Relaxed structures: Pm-3m TbZn(110) on Pm-3n Mo3Ga(110)

2 cells of TbZn(110) on 1 of Mo3Ga(110), with [1-10] along [001]; the film is strained by −1.6% and −1.6% in the plane and +1.2% along its normal. The learned potential PET-MAD placed the film on the substrate, for up to three pairs of terminations. DFT then relaxed up to 6 Å on each side of the interface, with the rest of the substrate held and the rest of the film rigid, and the same atoms of each slab alone.

The interface (8 Ga, 24 Mo, 10 Tb and 10 Zn atoms), relaxed in r2SCAN+rVV10:
52
Lattice="4.9352 0 0 0 6.9794 0 0 0 38.4" pbc="T T F"
Ga 2.467 3.519 6.741
Ga 0.009 6.951 6.737
Mo 4.933 4.271 7.529
Mo 2.474 6.199 7.534
Mo 1.235 1.746 8.434
Mo 3.706 1.745 8.433
Mo 2.47 4.431 9.241
Mo 0.003 6.039 9.238
Ga 2.471 0.002 10.129
Ga 0.003 3.489 10.129
Mo 0.001 0.881 10.979
Mo 2.47 2.61 10.98
Mo 1.234 5.234 11.85
Mo 3.701 5.234 11.85
Mo 2.468 0.872 12.723
Mo 0 2.617 12.723
Ga 0 0 13.595
Ga 2.468 3.49 13.595
Mo 0 4.377 14.463
Mo 2.468 6.092 14.464
Mo 1.236 1.751 15.336
Mo 3.699 1.751 15.336
Mo 2.468 4.375 16.217
Mo 0 6.117 16.218
Ga 2.468 0.006 17.042
Ga 0 3.499 17.038
Mo 0 0.89 17.993
Mo 2.467 2.62 18.047
Mo 1.251 5.228 18.811
Mo 3.685 5.228 18.811
Mo 2.468 0.79 19.579
Mo 0 2.771 19.6
Zn 0.001 0.281 20.671
Tb 2.468 3.067 21.318
Zn 0 4.746 21.294
Tb 2.468 6.257 21.877
Tb 0 2.244 23.429
Zn 2.469 4.05 24.156
Tb 0.001 5.772 24.15
Zn 2.468 0.888 24.302
Zn 4.931 0.787 26.64
Tb 2.463 2.532 26.64
Zn 4.931 4.277 26.64
Tb 2.463 6.022 26.64
Tb 4.933 2.529 29.148
Tb 4.933 6.019 29.148
Zn 2.469 0.787 29.252
Zn 2.469 4.277 29.252
Zn 4.932 0.784 31.605
Zn 4.932 4.274 31.605
Tb 2.467 2.529 31.737
Tb 2.467 6.019 31.737

The strained slab of Pm-3m TbZn(110) alone (10 Tb and 10 Zn atoms), relaxed in r2SCAN+rVV10:
20
Lattice="4.9352 0 0 0 6.9794 0 0 0 24" pbc="T T F"
Zn 0.002 0.901 7.006
Tb 2.47 2.646 6.991
Zn 0.002 4.391 7.006
Tb 2.47 6.136 6.991
Zn 2.47 0.901 9.442
Zn 2.47 4.391 9.442
Tb 0.002 2.646 9.463
Tb 0.002 6.136 9.463
Zn 0.001 0.902 11.999
Tb 2.469 2.646 11.999
Zn 0.001 4.391 11.999
Tb 2.469 6.136 11.999
Tb 0.004 2.643 14.506
Tb 0.004 6.133 14.506
Zn 2.475 0.901 14.61
Zn 2.475 4.391 14.61
Zn 0.002 0.899 16.964
Zn 0.002 4.388 16.964
Tb 2.472 2.644 17.095
Tb 2.472 6.133 17.095

The interface (8 Ga, 24 Mo, 10 Tb and 10 Zn atoms), relaxed in r2SCAN+rVV10:
52
Lattice="4.9352 0 0 0 6.9794 0 0 0 38.4" pbc="T T F"
Ga 0.004 6.944 6.561
Mo 2.47 6.276 7.429
Mo 0.009 4.324 7.457
Mo 1.218 1.7 8.335
Mo 3.719 1.7 8.33
Mo 2.466 4.39 8.954
Mo 0 6.036 9.094
Ga 0 3.481 9.994
Ga 2.469 6.954 10.014
Mo 2.468 2.626 10.819
Mo 0.001 0.882 10.852
Mo 1.235 5.224 11.715
Mo 3.698 5.224 11.716
Mo 2.468 0.872 12.575
Mo 0 2.617 12.575
Ga 0 0 13.448
Ga 2.468 3.49 13.448
Mo 0 4.362 14.32
Mo 2.468 6.107 14.32
Mo 1.232 1.736 15.185
Mo 3.702 1.737 15.184
Mo 2.467 4.353 16.058
Mo 4.934 6.084 16.068
Ga 4.934 3.483 16.923
Ga 2.466 6.963 16.892
Mo 2.467 2.55 17.773
Mo 4.934 0.85 17.915
Mo 1.207 5.275 18.672
Mo 3.722 5.275 18.671
Mo 2.461 0.74 19.483
Mo 0.001 2.635 19.471
Ga 2.468 3.45 20.2
Zn 2.459 5.706 21.317
Tb 4.924 0.308 21.365
Tb 4.931 3.964 21.861
Zn 2.448 1.888 22.015
Zn 0 1.864 24.117
Tb 2.465 0.14 24.218
Tb 2.466 3.715 24.326
Zn 4.933 5.574 24.342
Tb 4.931 0.264 26.823
Zn 2.463 2.009 26.823
Tb 4.931 3.754 26.823
Zn 2.463 5.499 26.823
Tb 2.466 0.261 29.331
Tb 2.466 3.751 29.331
Zn 0.002 2.009 29.435
Zn 0.002 5.498 29.435
Zn 2.465 2.006 31.789
Zn 2.465 5.496 31.789
Tb 4.935 0.262 31.92
Tb 4.935 3.751 31.92

The interface (8 Ga, 24 Mo, 10 Tb and 10 Zn atoms), relaxed in r2SCAN+rVV10:
52
Lattice="4.9352 0 0 0 6.9794 0 0 0 38.4" pbc="T T F"
Mo 0.242 4.204 6.719
Mo 2.696 6.259 6.722
Mo 1.195 1.71 7.596
Mo 3.667 1.786 7.595
Mo 2.458 4.4 8.183
Mo 4.923 6.07 8.18
Ga 4.932 3.509 9.244
Ga 2.463 6.964 9.242
Mo 0 0.866 10.068
Mo 2.469 2.624 10.068
Mo 1.236 5.236 10.938
Mo 3.702 5.235 10.939
Mo 2.468 0.872 11.799
Mo 0 2.617 11.799
Ga 0 0 12.671
Ga 2.468 3.49 12.671
Mo 0 4.362 13.544
Mo 2.468 6.107 13.544
Mo 1.233 1.744 14.42
Mo 3.701 1.745 14.409
Mo 2.468 4.377 15.293
Mo 0.004 6.094 15.291
Ga 2.462 0.005 16.148
Ga 0.009 3.485 16.148
Mo 4.923 0.956 17.035
Mo 2.481 2.534 17.035
Mo 3.704 5.234 17.824
Mo 1.234 5.235 17.862
Mo 2.459 0.704 18.812
Mo 0.012 2.788 18.814
Ga 4.923 0.098 19.464
Ga 2.483 3.393 19.463
Tb 3.69 5.241 21.294
Zn 1.286 0.077 21.577
Zn 1.165 3.427 21.569
Tb 3.693 1.75 21.669
Tb 1.224 5.244 24.006
Zn 3.691 3.582 24.116
Zn 3.689 6.904 24.116
Tb 1.224 1.755 24.177
Zn 1.224 0.008 26.631
Tb 3.691 1.753 26.631
Zn 1.224 3.498 26.631
Tb 3.691 5.243 26.631
Tb 1.226 1.75 29.138
Tb 1.226 5.24 29.138
Zn 3.697 0.008 29.242
Zn 3.697 3.498 29.242
Zn 1.225 0.005 31.596
Zn 1.225 3.495 31.596
Tb 3.695 1.75 31.727
Tb 3.695 5.24 31.727
